Relaxed structures from a DFT study of interstitial Zn in B4C (Cm)

They can include metastable forms and reference structures, such as a clean host or a free molecule. Learned potentials proposed many of the starting structures, and made any amorphous part.

A periodic cell (B252C63Zn, charge +2), relaxed in r2SCAN:
316
Lattice="1.4589 0 13.2618 -10.6971 -8.391 -4.4211 10.6971 -8.391 4.4211" pbc="T T T"
B -8.3 -9.159 -3.099
B -8.323 -7.424 -3.069
B -5.376 -7.011 -2.151
B -5.326 -9.751 -2.141
B -4.459 -11.188 -1.63
B -8.89 -8.349 -1.621
B -4.501 -5.592 -1.634
B -6.238 -11.188 -1.504
B -6.295 -5.587 -1.519
C -5.24 -8.388 -1.321
B -2.23 -5.603 -0.864
B -2.189 -11.188 -0.838
B -6.579 -8.361 -0.827
C -3.532 -11.188 -0.339
C -7.93 -8.385 -0.349
C -3.558 -5.594 -0.34
B -0.033 -16.741 -0.015
C -2.643 -13.983 -0.029
B -4.371 -8.39 0.001
C -2.643 -8.396 -0.029
C -2.648 -2.798 -0.03
B 0.864 -15.316 0.513
B 0.873 -12.619 0.52
B -3.5 -12.548 0.522
B -3.501 -9.828 0.523
B 0.875 -9.758 0.519
B -7.878 -9.744 0.52
B 0.862 -7.061 0.514
B -7.879 -7.021 0.523
B -3.504 -6.955 0.52
B -3.511 -4.234 0.52
B 0.825 -4.219 0.479
B 0.823 -1.375 0.48
B -2.004 -14.874 1.338
B -1.994 -13.08 1.341
B 2.384 -12.088 1.34
B -6.367 -10.285 1.337
B 2.385 -10.289 1.34
B -1.994 -9.297 1.342
B -2.003 -7.503 1.338
B -6.369 -6.495 1.339
B 2.397 -4.828 1.321
B -2.006 -3.698 1.338
B -2.005 -1.897 1.337
B -0.586 -15.843 1.426
B -0.572 -12.095 1.428
B -0.571 -10.28 1.428
B -4.946 -9.301 1.428
B -4.948 -7.483 1.429
B 2.374 -6.562 1.353
B -0.586 -6.533 1.426
B -0.602 -4.712 1.423
B -0.602 -0.882 1.423
Zn 2.178 -2.797 1.482
B 0.931 -15.325 2.275
B -3.431 -12.56 2.271
B 0.944 -12.604 2.269
B 5.326 -12.558 2.269
B -7.804 -9.763 2.268
B -3.433 -9.816 2.272
B 0.946 -9.772 2.268
B 5.324 -9.817 2.27
B 0.929 -7.05 2.276
B -7.807 -7.015 2.27
B -3.432 -6.969 2.269
B 5.323 -6.973 2.269
B 0.869 -4.253 2.3
B -3.436 -4.221 2.27
B 5.37 -4.234 2.281
B 0.869 -1.34 2.301
B -2.559 -13.983 2.788
B 1.822 -11.188 2.787
B -2.559 -8.394 2.788
B 6.197 -8.393 2.787
B 1.807 -5.636 2.8
B -2.567 -2.797 2.783
B 0.023 -11.187 2.897
B -4.354 -8.392 2.899
B 4.402 -8.397 2.902
B -0.009 -5.639 2.911
C 1.066 -13.969 3.103
C -3.302 -11.188 3.096
C 5.451 -11.188 3.096
C -7.677 -8.393 3.094
C 1.066 -8.407 3.103
C -3.304 -5.596 3.094
C 5.456 -5.596 3.1
C 1.042 -2.797 3.133
B -0.274 -13.958 3.588
B -4.644 -11.188 3.571
B 4.107 -11.188 3.572
B -9.021 -8.382 3.568
B -0.274 -8.418 3.588
B 8.468 -8.383 3.557
B -4.647 -5.593 3.57
B 4.118 -5.623 3.594
B -0.312 -2.797 3.588
C -1.615 -13.984 4.08
C -5.985 -11.188 4.076
C 2.769 -11.188 4.078
C -1.616 -8.392 4.08
C 7.139 -8.391 4.081
C -5.984 -5.596 4.079
C 2.767 -5.6 4.072
C -1.635 -2.797 4.086
B 1.945 -13.978 4.419
C 3.678 -13.981 4.391
B -2.431 -11.188 4.415
C -0.697 -11.189 4.389
B 6.316 -11.188 4.417
B -6.808 -8.392 4.414
C -5.076 -8.391 4.391
B 1.945 -8.397 4.419
C 3.678 -8.397 4.392
B -2.441 -5.598 4.419
C -0.71 -5.607 4.398
B 6.326 -5.594 4.422
B 1.947 -2.796 4.445
C 3.686 -2.797 4.39
B -1.559 -12.622 4.94
B 2.82 -12.546 4.942
B -5.931 -9.826 4.934
B -1.557 -9.755 4.939
B 2.818 -9.831 4.943
B 7.188 -9.751 4.94
B -5.937 -6.954 4.94
B -1.566 -7.037 4.945
B 2.819 -6.965 4.943
B 7.19 -7.031 4.943
B -1.566 -4.165 4.946
B 2.818 -4.241 4.941
B -0.049 -15.878 5.761
B 1.373 -14.891 5.85
B 4.328 -13.085 5.76
B -2.999 -12.096 5.849
B -0.045 -12.089 5.756
B 5.746 -12.097 5.85
B -2.999 -10.28 5.849
B -0.044 -10.288 5.755
B -4.421 -9.292 5.755
B 4.327 -9.292 5.76
B -4.427 -7.492 5.761
B 1.373 -7.485 5.85
B 4.329 -7.491 5.76
B -0.05 -6.499 5.761
B -0.052 -4.697 5.76
B 4.329 -3.701 5.758
B -0.053 -0.898 5.76
B 1.377 -13.073 5.851
B 5.747 -10.279 5.85
B -7.379 -9.306 5.851
B 1.376 -9.302 5.85
B -7.38 -7.483 5.851
B -3.006 -6.506 5.852
B 5.748 -6.501 5.851
B -3.007 -4.688 5.854
B 5.752 -4.683 5.85
B 1.371 -3.709 5.852
B 1.372 -1.884 5.852
B -1.479 -12.61 6.685
B 2.895 -12.562 6.69
B -5.858 -9.81 6.685
B -1.477 -9.765 6.684
B 2.893 -9.814 6.691
B 7.262 -9.763 6.69
B -5.859 -6.965 6.688
B -1.485 -7.018 6.691
B 2.892 -6.969 6.69
B 7.264 -7.015 6.692
B -1.486 -4.173 6.691
B 2.891 -4.222 6.69
B 3.768 -13.986 7.207
B -0.599 -11.188 7.202
B -4.986 -8.39 7.208
B 3.768 -8.391 7.207
B -0.61 -5.596 7.207
B 3.766 -2.798 7.205
B 1.972 -13.983 7.32
B -2.388 -11.187 7.309
B 6.338 -11.187 7.32
B -6.782 -8.381 7.315
B 1.972 -8.391 7.32
B 10.689 -8.344 7.332
B -2.408 -5.596 7.322
B 6.343 -5.592 7.32
B 1.97 -2.796 7.32
C -1.341 -13.982 7.511
C -5.696 -11.188 7.521
C 3.026 -11.188 7.514
C -1.341 -8.395 7.511
C 7.393 -8.389 7.516
C -5.728 -5.594 7.514
C 3.02 -5.592 7.515
C -1.353 -2.797 7.512
B 1.684 -11.188 7.99
B -2.685 -8.369 7.97
B 6.05 -8.392 7.992
B 1.676 -5.603 7.989
C 0.345 -11.188 8.494
C -4.023 -8.382 8.489
C 4.713 -8.389 8.5
C 0.338 -5.594 8.496
B -0.478 -13.985 8.833
C 1.252 -13.987 8.811
B -4.795 -11.187 8.812
C -3.088 -11.189 8.805
B 3.891 -11.188 8.837
C 5.623 -11.189 8.812
C -7.518 -8.362 8.801
B -0.478 -8.39 8.833
C 1.252 -8.391 8.811
B 8.256 -8.386 8.84
C 9.987 -8.379 8.819
B -4.859 -5.587 8.834
C -3.127 -5.593 8.814
B 3.888 -5.592 8.835
C 5.62 -5.595 8.812
B -0.486 -2.796 8.834
C 1.249 -2.798 8.812
B -3.929 -12.64 9.34
B -3.927 -9.736 9.339
B 0.388 -15.421 9.358
B 4.762 -12.624 9.362
B 0.397 -12.549 9.355
B 0.395 -9.828 9.356
B 4.764 -9.752 9.361
B 9.129 -9.821 9.368
B -3.987 -7.024 9.361
B 0.39 -6.956 9.358
B 4.758 -7.031 9.362
B 9.133 -6.949 9.365
B -3.985 -4.154 9.36
B 0.383 -4.237 9.357
B 4.767 -4.159 9.354
B 0.385 -1.358 9.357
B 1.898 -14.886 10.179
B 1.903 -13.085 10.176
B -2.444 -12.09 10.18
B 6.272 -12.089 10.181
B -2.443 -10.287 10.179
B 6.273 -10.288 10.18
B 1.902 -9.292 10.176
B 1.899 -7.491 10.178
B -2.478 -6.495 10.181
B 6.27 -6.494 10.182
B -2.479 -4.693 10.181
B 6.277 -4.694 10.176
B 1.889 -3.699 10.18
B 1.889 -1.896 10.179
B -1.056 -14.891 10.267
B -1.039 -13.078 10.266
B 3.321 -12.097 10.27
B 3.322 -10.279 10.271
B -5.314 -10.211 10.256
B -1.04 -9.298 10.266
B 7.689 -9.296 10.275
B -1.055 -7.484 10.267
B 7.692 -7.478 10.274
B -5.427 -6.482 10.271
B 3.316 -6.501 10.271
B 3.319 -4.678 10.273
B -1.06 -3.707 10.266
B -1.059 -1.886 10.267
B 0.458 -15.401 11.105
B 0.469 -12.56 11.105
B 4.837 -12.608 11.11
B 0.467 -9.816 11.106
B 4.839 -9.767 11.109
B 9.21 -9.811 11.113
B 0.459 -6.975 11.104
B 4.836 -7.02 11.111
B 9.214 -6.967 11.111
B 0.452 -4.223 11.108
B 4.84 -4.175 11.105
B 0.454 -1.37 11.107
B 1.337 -13.981 11.622
B 5.713 -11.188 11.627
B 1.337 -8.396 11.622
B 10.087 -8.39 11.628
B 5.711 -5.595 11.629
B 1.309 -2.797 11.616
B -0.459 -13.981 11.74
B 3.916 -11.187 11.742
B -0.459 -8.394 11.74
B 8.289 -8.388 11.743
B 3.915 -5.603 11.736
B -0.476 -2.796 11.739
C 0.602 -11.188 11.93
C 4.969 -8.391 11.935
C 0.577 -5.601 11.929
B 3.61 -2.797 12.218
B 3.623 -13.961 12.399
B 7.999 -11.188 12.407
B 3.623 -8.415 12.399
B 8.012 -5.617 12.391
C 2.285 -13.974 12.912
C 6.663 -11.188 12.917
C 2.285 -8.402 12.912
C 11.035 -8.391 12.917
C 6.674 -5.604 12.91
C 2.307 -2.797 12.89
C 3.194 -11.189 13.234
C 7.57 -8.394 13.235
B 1.426 -5.635 13.247
C 3.178 -5.626 13.222
B 1.461 -11.188 13.256
B 5.837 -8.397 13.255
B 6.71 -9.832 13.782
B 6.711 -6.961 13.781
B 8.217 -9.292 14.602
B 8.22 -7.491 14.602
B 5.269 -13.067 14.69
B 5.268 -9.308 14.69
B 5.271 -7.503 14.692
B 5.383 -3.774 14.676
C 11.274 -8.384 16.35

A periodic cell (B252C63Zn), relaxed in r2SCAN:
316
Lattice="1.4589 0 13.2618 -10.6971 -8.391 -4.4211 10.6971 -8.391 4.4211" pbc="T T T"
B -8.305 -9.289 -3.079
B -8.314 -7.489 -3.076
B -5.369 -9.767 -2.14
B -5.37 -7.022 -2.138
B -4.495 -11.19 -1.623
B -8.878 -8.391 -1.633
B -4.497 -5.598 -1.634
B -6.292 -11.189 -1.516
B -6.292 -5.596 -1.516
C -5.241 -8.394 -1.312
B -2.205 -5.608 -0.862
B -2.213 -11.194 -0.84
B -6.587 -8.391 -0.845
C -3.543 -5.604 -0.351
C -3.549 -11.187 -0.331
C -7.928 -8.389 -0.345
C -2.618 -2.804 -0.086
C -2.645 -13.988 -0.018
B -0.01 -11.191 0.009
B -4.373 -8.391 0.008
C -2.642 -8.389 -0.017
B 0.866 -15.341 0.526
B -3.503 -12.552 0.53
B 0.86 -12.623 0.535
B -3.501 -9.827 0.531
B 0.865 -9.755 0.529
B -7.876 -9.747 0.52
B -7.879 -7.028 0.519
B -3.503 -6.953 0.531
B 0.876 -7.033 0.524
B -3.493 -4.234 0.478
B 0.877 -4.158 0.515
B 0.892 -1.435 0.509
B -1.95 -1.883 1.249
B 2.378 -12.092 1.345
B -6.367 -10.283 1.342
B 2.379 -10.289 1.342
B -6.37 -6.493 1.344
B 2.385 -6.491 1.341
B 2.386 -4.691 1.341
B -1.975 -3.706 1.291
B -0.577 -15.88 1.428
B -2.016 -14.908 1.363
B -1.999 -13.099 1.352
B -0.578 -12.101 1.446
B -0.576 -10.28 1.441
B -4.945 -9.296 1.438
B -1.994 -9.287 1.351
B -4.948 -7.48 1.438
B -1.996 -7.484 1.352
B -0.567 -6.504 1.431
B -0.564 -4.691 1.419
B -0.545 -0.91 1.402
B -3.428 -4.21 2.224
B 0.941 -15.361 2.272
B -3.434 -12.571 2.278
B 0.944 -12.61 2.28
B 5.323 -12.568 2.256
B -7.805 -9.762 2.269
B -3.43 -9.813 2.28
B 0.945 -9.767 2.275
B 5.32 -9.805 2.255
B -7.811 -7.017 2.267
B -3.438 -6.959 2.284
B 0.951 -7.017 2.271
B 5.322 -6.961 2.266
B 0.947 -4.173 2.265
B 5.325 -4.22 2.276
B 0.952 -1.421 2.261
B -2.503 -2.756 2.657
B -2.572 -14.004 2.795
B 1.825 -11.188 2.792
B -2.556 -8.387 2.796
B 6.197 -8.381 2.769
B 1.825 -5.591 2.788
B 0.024 -11.189 2.911
B -4.353 -8.39 2.911
B 4.401 -8.385 2.898
B 0.029 -5.598 2.895
C 1.068 -13.988 3.099
C -3.297 -11.19 3.102
C 5.452 -11.189 3.057
C -7.674 -8.391 3.098
C 1.082 -8.389 3.096
C -3.338 -5.569 3.117
C 5.454 -5.593 3.1
C 1.093 -2.797 3.089
B 8.5 -8.35 3.536
B -0.246 -2.798 3.545
B -0.277 -13.985 3.574
B -4.64 -11.195 3.573
B 4.115 -11.184 3.557
B -9.017 -8.384 3.571
B -0.26 -8.412 3.569
B -4.692 -5.571 3.63
B 4.113 -5.596 3.58
C 7.162 -8.358 4.034
C -1.614 -13.988 4.08
C -5.98 -11.182 4.075
C 2.782 -11.184 4.079
C -1.598 -8.407 4.079
C -6.033 -5.65 4.098
C 2.77 -5.59 4.077
C -1.578 -2.781 4.064
B 6.345 -11.182 4.348
B 1.945 -13.983 4.416
C 3.68 -13.984 4.395
B -2.429 -11.193 4.423
C -0.696 -11.194 4.4
B -6.809 -8.406 4.424
C -5.072 -8.404 4.403
B 1.952 -8.39 4.418
C 3.68 -8.377 4.392
B -2.422 -5.636 4.427
C -0.691 -5.616 4.391
B 6.32 -5.595 4.426
B 1.954 -2.795 4.417
C 3.684 -2.793 4.395
B 7.243 -9.734 4.846
B -1.56 -12.63 4.947
B 2.823 -12.546 4.943
B -5.93 -9.835 4.944
B -1.552 -9.762 4.948
B 2.834 -9.822 4.947
B -1.54 -7.061 4.947
B 2.818 -6.949 4.942
B 2.826 -4.231 4.941
B -5.937 -6.987 4.953
B 7.184 -7.032 4.956
B -1.499 -4.211 4.96
B 5.791 -10.232 5.713
B -0.057 -15.878 5.751
B 1.371 -14.891 5.843
B 1.379 -13.072 5.848
B 4.33 -13.081 5.76
B -0.046 -12.093 5.764
B 5.755 -12.079 5.789
B -0.04 -10.294 5.766
B -4.421 -9.305 5.767
B 1.385 -9.304 5.85
B 4.347 -9.263 5.752
B -4.426 -7.51 5.773
B 1.381 -7.489 5.848
B 4.326 -7.473 5.766
B -0.033 -6.513 5.763
B -0.02 -4.709 5.779
B 1.386 -3.702 5.849
B 4.333 -3.692 5.762
B 1.376 -1.885 5.846
B -0.046 -0.893 5.76
B -2.999 -12.095 5.858
B -2.995 -10.284 5.858
B -7.375 -9.314 5.853
B -7.378 -7.501 5.861
B -2.981 -6.55 5.861
B 5.743 -6.499 5.859
B 5.75 -4.685 5.856
B -2.977 -4.782 5.956
B 7.351 -9.705 6.563
B -1.481 -12.613 6.694
B 2.898 -12.556 6.695
B -5.859 -9.824 6.695
B -1.476 -9.776 6.697
B 2.909 -9.81 6.698
B 7.215 -7.053 6.732
B -5.863 -6.997 6.704
B -1.46 -7.045 6.702
B 2.888 -6.96 6.69
B -1.456 -4.196 6.716
B 2.896 -4.214 6.689
B 6.337 -11.062 7.118
B 3.755 -13.992 7.214
B -0.597 -11.194 7.213
B -4.983 -8.409 7.215
B 3.766 -8.363 7.23
B -0.577 -5.618 7.22
B 3.769 -2.792 7.207
B 1.963 -13.982 7.315
B -2.398 -11.193 7.329
B -6.78 -8.407 7.324
B 1.971 -8.394 7.319
B 10.716 -8.396 7.313
B 6.332 -5.601 7.334
B 1.974 -2.794 7.316
B -2.363 -5.638 7.361
C -1.356 -13.989 7.514
C -5.721 -11.184 7.531
C 3.049 -11.187 7.53
C -1.346 -8.407 7.527
C 7.264 -8.442 7.518
C 3.027 -5.58 7.515
C -1.363 -2.806 7.512
C -5.761 -5.674 7.583
B 1.712 -11.183 8.018
B -2.691 -8.412 8.004
B 1.696 -5.604 8.006
B 5.883 -8.889 8.083
C 0.357 -11.188 8.498
C 5.638 -10.438 8.452
C -4.031 -8.4 8.505
C 0.357 -5.608 8.509
C 4.613 -8.252 8.562
B -0.487 -13.985 8.835
C 1.246 -13.987 8.809
B -4.854 -11.186 8.847
C -3.121 -11.189 8.823
B 4.045 -11.171 8.791
B -9.223 -8.388 8.827
C -7.495 -8.39 8.813
B -0.478 -8.399 8.848
C 1.254 -8.395 8.821
B 8.195 -8.397 8.81
C 9.978 -8.385 8.798
C -3.117 -5.612 8.826
C 5.616 -5.571 8.826
B -0.483 -2.8 8.831
C 1.249 -2.798 8.803
B -4.855 -5.618 8.856
B 3.877 -5.552 8.854
Zn 7.219 -11.606 8.953
B 9.12 -6.964 9.347
B 0.389 -15.42 9.36
B -3.983 -12.622 9.369
B 0.386 -12.547 9.359
B -3.98 -9.756 9.373
B 0.392 -9.832 9.37
B 9.152 -9.783 9.359
B 4.602 -9.577 9.398
B -3.982 -7.046 9.376
B 0.395 -6.965 9.373
B 4.745 -6.955 9.359
B -3.985 -4.167 9.354
B 0.396 -4.237 9.355
B 4.762 -4.138 9.371
B 0.39 -1.359 9.351
B 4.781 -12.724 9.456
B 1.902 -14.887 10.181
B 1.895 -13.082 10.16
B -2.476 -12.089 10.19
B 3.342 -12.125 10.241
B -2.474 -10.29 10.194
B 6.235 -10.245 10.183
B 1.897 -9.302 10.196
B 1.904 -7.49 10.193
B -2.475 -6.505 10.192
B 6.262 -6.478 10.185
B -2.475 -4.702 10.18
B 6.271 -4.681 10.19
B 1.9 -3.689 10.176
B 1.897 -1.897 10.172
B -1.056 -14.893 10.267
B -1.056 -13.078 10.272
B -5.425 -10.278 10.278
B 3.304 -10.308 10.292
B -1.052 -9.303 10.279
B 7.688 -9.279 10.301
B -1.053 -7.489 10.278
B 7.68 -7.473 10.264
B -5.426 -6.513 10.287
B 3.311 -6.467 10.288
B 3.318 -4.658 10.285
B -1.049 -3.712 10.257
B -1.055 -1.887 10.257
B 6.172 -12.344 10.406
B 0.466 -15.404 11.107
B 0.462 -12.561 11.108
B 0.459 -9.817 11.12
B 4.811 -9.765 11.127
B 9.213 -9.812 11.11
B 0.464 -6.974 11.118
B 4.828 -6.995 11.113
B 9.207 -6.967 11.101
B 0.47 -4.222 11.098
B 4.836 -4.158 11.121
B 0.465 -1.373 11.098
B 4.74 -12.678 11.202
B 1.336 -13.978 11.625
B 5.694 -11.228 11.641
B 1.337 -8.396 11.637
B 10.087 -8.387 11.624
B 5.708 -5.582 11.634
B 1.339 -2.796 11.617
B -0.461 -13.984 11.745
B 8.291 -8.382 11.742
B 3.913 -5.58 11.749
B -0.447 -2.806 11.709
B 3.9 -11.197 11.762
B -0.46 -8.394 11.751
C 0.588 -11.192 11.944
C 4.955 -8.377 11.944
C 0.598 -5.591 11.934
B 7.992 -11.179 12.424
B 3.615 -8.387 12.419
B 7.996 -5.59 12.409
B 3.629 -2.803 12.407
B 3.602 -14 12.464
C 2.255 -13.978 12.932
C 6.654 -11.18 12.925
C 2.279 -8.395 12.93
C 11.036 -8.387 12.912
C 6.66 -5.585 12.921
C 2.287 -2.799 12.91
C 3.178 -11.187 13.242
C 7.565 -8.381 13.228
C 3.195 -5.591 13.237
B 5.829 -8.38 13.257
B 1.466 -5.598 13.255
B 6.704 -9.816 13.778
B 6.705 -6.946 13.779
B 8.216 -9.284 14.591
B 8.215 -7.484 14.591
B 5.266 -13.085 14.691
B 5.26 -9.293 14.688
B 5.265 -7.476 14.691
B 5.269 -3.704 14.696
C 11.307 -8.393 16.347

A periodic cell (B252C63Zn, charge -2), relaxed in r2SCAN:
316
Lattice="1.4589 0 13.2618 -10.6971 -8.391 -4.4211 10.6971 -8.391 4.4211" pbc="T T T"
B -8.379 -9.245 -3.006
B -8.338 -7.466 -3.048
B -7.017 -10.218 -2.892
B -5.416 -9.712 -2.119
B -5.383 -6.984 -2.137
B -4.517 -11.152 -1.694
B -8.924 -8.362 -1.595
B -4.499 -5.577 -1.626
B -6.334 -11.156 -1.512
B -6.291 -5.572 -1.511
C -5.262 -8.329 -1.288
B -6.608 -8.409 -0.854
B -2.205 -5.591 -0.848
C -3.566 -11.18 -0.377
C -7.946 -8.395 -0.33
C -3.543 -5.588 -0.336
C -2.64 -13.985 -0.037
B -4.377 -8.373 0.004
C -2.64 -8.38 -0.021
B 0.005 -5.587 0.015
C -2.63 -2.796 -0.012
B 0.859 -15.339 0.536
B 0.873 -12.618 0.516
B -3.508 -12.543 0.495
B -7.896 -9.756 0.532
B -3.506 -9.827 0.5
B 0.877 -9.747 0.513
B -7.871 -7.035 0.522
B 0.872 -7.027 0.532
B -3.498 -6.948 0.531
B -3.491 -4.232 0.532
B 0.864 -4.145 0.556
B 0.829 -1.425 0.565
B -2.006 -14.878 1.329
B -1.999 -13.08 1.328
B 2.381 -12.076 1.336
B -6.377 -10.286 1.346
B 2.385 -10.285 1.337
B -1.995 -9.29 1.334
B -1.994 -7.49 1.35
B -6.361 -6.497 1.342
B -0.593 -15.854 1.442
B -0.57 -12.093 1.421
B -0.568 -10.272 1.418
B -4.947 -9.297 1.426
B -4.94 -7.478 1.44
B -0.573 -6.506 1.443
B 2.376 -6.507 1.358
B 2.365 -4.717 1.387
B -1.989 -3.697 1.359
B -1.998 -1.893 1.36
B -0.576 -4.693 1.454
B -0.599 -0.886 1.456
B 5.325 -4.194 2.223
B 0.917 -15.339 2.287
B -3.435 -12.565 2.251
B 0.95 -12.6 2.261
B 5.326 -12.544 2.28
B -7.814 -9.77 2.277
B -3.431 -9.817 2.257
B 0.951 -9.761 2.259
B 5.325 -9.814 2.279
B -7.805 -7.013 2.264
B -3.425 -6.97 2.28
B 0.936 -7.024 2.284
B 5.32 -6.967 2.265
B -3.425 -4.223 2.283
B 0.932 -4.18 2.3
B 0.906 -1.402 2.305
B -2.56 -13.991 2.769
B 1.825 -11.181 2.778
B -2.554 -8.398 2.791
B 6.196 -8.389 2.788
B 1.806 -5.608 2.813
B -2.557 -2.802 2.803
B 0.037 -11.173 2.873
B -4.349 -8.392 2.899
B 4.403 -8.39 2.905
B 0.014 -5.611 2.929
C 1.097 -13.959 3.098
C -3.293 -11.193 3.08
C 5.469 -11.18 3.112
C -7.689 -8.385 3.088
C 1.074 -8.4 3.103
C -3.295 -5.6 3.113
C 5.463 -5.58 3.076
C 1.056 -2.793 3.119
B -0.252 -14.023 3.538
B 4.114 -5.556 3.522
B -4.636 -11.197 3.562
B 4.12 -11.178 3.56
B -9.03 -8.391 3.576
B -0.268 -8.388 3.581
B 8.48 -8.386 3.56
B -4.639 -5.596 3.579
B -0.28 -2.808 3.603
C -1.589 -14.031 4.033
C -5.972 -11.191 4.077
C 2.78 -11.188 4.067
C -1.607 -8.399 4.086
C 7.147 -8.396 4.08
C -5.98 -5.59 4.075
C 2.784 -5.596 4.08
C -1.619 -2.818 4.1
C -0.659 -11.185 4.348
B 1.972 -13.986 4.411
C 3.698 -13.985 4.395
B -2.392 -11.219 4.376
B 6.333 -11.188 4.429
B -6.82 -8.378 4.404
C -5.081 -8.382 4.384
B 1.955 -8.392 4.417
C 3.685 -8.39 4.393
B 10.677 -8.382 4.438
B -2.435 -5.614 4.445
C -0.709 -5.622 4.426
B 6.318 -5.593 4.397
B 1.933 -2.803 4.433
C 3.67 -2.794 4.406
B -1.479 -12.658 4.858
B 2.847 -12.552 4.933
B -5.947 -9.817 4.927
B -1.524 -9.758 4.945
B 2.833 -9.828 4.936
B 2.823 -6.952 4.941
B 7.191 -7.029 4.931
B -5.94 -6.949 4.936
B 2.815 -4.237 4.947
B 7.198 -9.751 4.952
B -1.576 -7.06 4.985
B -1.565 -4.18 4.966
B 0.033 -12.099 5.68
B -0.002 -10.29 5.731
B -4.434 -9.27 5.75
B -0.058 -15.888 5.77
B 1.379 -14.893 5.843
B 1.418 -13.08 5.823
B 4.343 -13.089 5.763
B -2.907 -12.173 5.761
B -2.944 -10.313 5.787
B -7.406 -9.271 5.827
B 1.397 -9.303 5.839
B 4.334 -9.293 5.761
B -7.391 -7.471 5.836
B -4.433 -7.484 5.767
B 4.329 -7.493 5.758
B -0.075 -6.54 5.808
B 5.749 -6.503 5.837
B -0.058 -4.727 5.785
B 5.749 -4.685 5.836
B 4.324 -3.696 5.763
B -0.054 -0.911 5.771
B 5.76 -12.1 5.858
B 5.755 -10.283 5.858
B 1.375 -7.494 5.855
B -3.015 -6.519 5.878
B -3.007 -4.702 5.871
B 1.369 -3.724 5.865
B 1.365 -1.901 5.866
B -1.323 -12.728 6.568
B 2.907 -12.565 6.684
B -5.937 -9.779 6.656
B -1.429 -9.809 6.713
B 2.902 -9.818 6.687
B 7.264 -9.768 6.702
B -5.882 -6.957 6.686
B 2.891 -6.976 6.688
B 7.264 -7.019 6.68
B -1.491 -4.197 6.713
B 2.891 -4.225 6.696
B -1.549 -7.092 6.766
B -0.484 -11.231 7.139
B 3.771 -13.985 7.205
B 3.77 -8.397 7.205
B -5.004 -8.35 7.219
B -0.629 -5.63 7.236
B 3.766 -2.8 7.212
B 1.973 -13.983 7.316
B -2.158 -11.414 7.267
B 6.347 -11.192 7.33
B -6.813 -8.38 7.32
B 1.973 -8.4 7.322
B 10.69 -8.374 7.346
B -2.423 -5.62 7.348
B 6.344 -5.602 7.307
B 1.968 -2.804 7.334
C -5.88 -11.208 7.359
C -1.384 -14.017 7.488
C 3.038 -11.192 7.508
C 7.397 -8.39 7.519
C -5.738 -5.586 7.522
C 3.016 -5.605 7.513
C -1.353 -2.814 7.531
Zn -3.96 -10.755 7.578
C -1.479 -8.477 7.611
B 1.709 -11.192 8.02
B 6.057 -8.391 8
B 1.675 -5.595 8
B -2.693 -13.55 8.139
B -2.755 -8.786 8.421
C 0.369 -11.196 8.504
C 4.716 -8.405 8.495
C -4.148 -8.295 8.543
C 0.34 -5.591 8.513
C -2.735 -12.077 8.582
B -0.509 -13.985 8.812
C 1.245 -13.987 8.808
B 3.897 -11.193 8.838
C 5.627 -11.194 8.821
C -7.532 -8.377 8.839
B -0.493 -8.397 8.845
C 1.241 -8.394 8.815
C 9.986 -8.401 8.829
C -3.138 -5.581 8.832
B 3.89 -5.613 8.829
C 5.627 -5.618 8.798
C 1.25 -2.801 8.828
B 8.262 -8.402 8.85
B -4.876 -5.566 8.856
B -0.483 -2.801 8.854
B -5.301 -11.123 8.972
B 4.779 -4.183 9.346
B 0.378 -15.413 9.358
B 0.391 -12.566 9.361
B 4.767 -12.626 9.366
B 0.367 -9.828 9.371
B 4.765 -9.758 9.364
B 9.134 -9.841 9.376
B -4.133 -9.649 9.413
B -4.016 -6.983 9.375
B 0.392 -6.954 9.367
B 4.766 -7.044 9.357
B 9.135 -6.971 9.373
B 0.395 -4.232 9.382
B -3.988 -4.143 9.371
B 0.388 -1.364 9.375
B -2.381 -11.994 10.13
B 1.895 -14.883 10.173
B 1.906 -13.092 10.181
B 6.273 -12.095 10.192
B 6.272 -10.294 10.186
B -2.541 -10.117 10.187
B 1.887 -9.296 10.183
B 1.899 -7.496 10.18
B -2.487 -6.479 10.188
B 6.278 -6.52 10.181
B -2.478 -4.68 10.193
B 6.303 -4.737 10.167
B 1.915 -3.698 10.199
B 1.901 -1.898 10.191
B -1.062 -14.884 10.269
B -1.033 -13.062 10.327
B 3.322 -12.1 10.269
B 3.316 -10.283 10.268
B 7.693 -9.31 10.279
B -1.069 -9.243 10.318
B -1.043 -7.453 10.284
B 7.696 -7.497 10.281
B -5.448 -6.468 10.3
B 3.323 -6.52 10.262
B 3.322 -4.71 10.256
B -1.046 -3.701 10.29
B -1.05 -1.891 10.287
B 0.463 -15.408 11.109
B 0.489 -12.572 11.113
B 4.833 -12.609 11.115
B 0.454 -9.81 11.119
B 4.834 -9.769 11.111
B 9.208 -9.825 11.124
B 0.475 -6.956 11.119
B 4.835 -7.025 11.109
B 9.202 -6.973 11.135
B 0.478 -4.212 11.132
B 4.827 -4.213 11.073
B 0.473 -1.378 11.126
B 1.353 -13.993 11.626
B 5.709 -11.189 11.632
B 1.34 -8.387 11.632
B 10.081 -8.401 11.633
B 5.736 -5.621 11.641
B -0.44 -13.992 11.743
B 3.912 -11.188 11.737
B 3.917 -5.601 11.734
B 1.383 -2.793 11.66
B -0.448 -8.37 11.757
B 8.283 -8.391 11.751
B -0.438 -2.795 11.759
C 0.587 -11.192 11.933
C 4.966 -8.402 11.939
C 0.601 -5.588 11.952
B -0.785 -11.207 12.332
B 3.621 -13.987 12.425
B 8 -11.187 12.423
B 3.627 -8.38 12.416
B 3.741 -2.723 12.714
C 2.285 -13.986 12.929
C 6.659 -11.184 12.921
C 2.288 -8.382 12.922
C 11.031 -8.396 12.929
C 6.609 -5.667 12.952
C 2.295 -2.778 12.979
C 3.19 -11.183 13.227
C 7.566 -8.396 13.243
C 3.192 -5.591 13.249
B 1.451 -11.182 13.252
B 5.831 -8.409 13.271
B 6.563 -4.228 13.695
B 6.711 -9.83 13.791
B 6.685 -6.972 13.772
B 8.219 -9.292 14.611
B 8.211 -7.49 14.599
B 5.263 -13.048 14.705
B 5.267 -9.312 14.702
B 5.26 -7.501 14.704
B 5.227 -3.732 14.761
C 11.286 -8.389 16.363
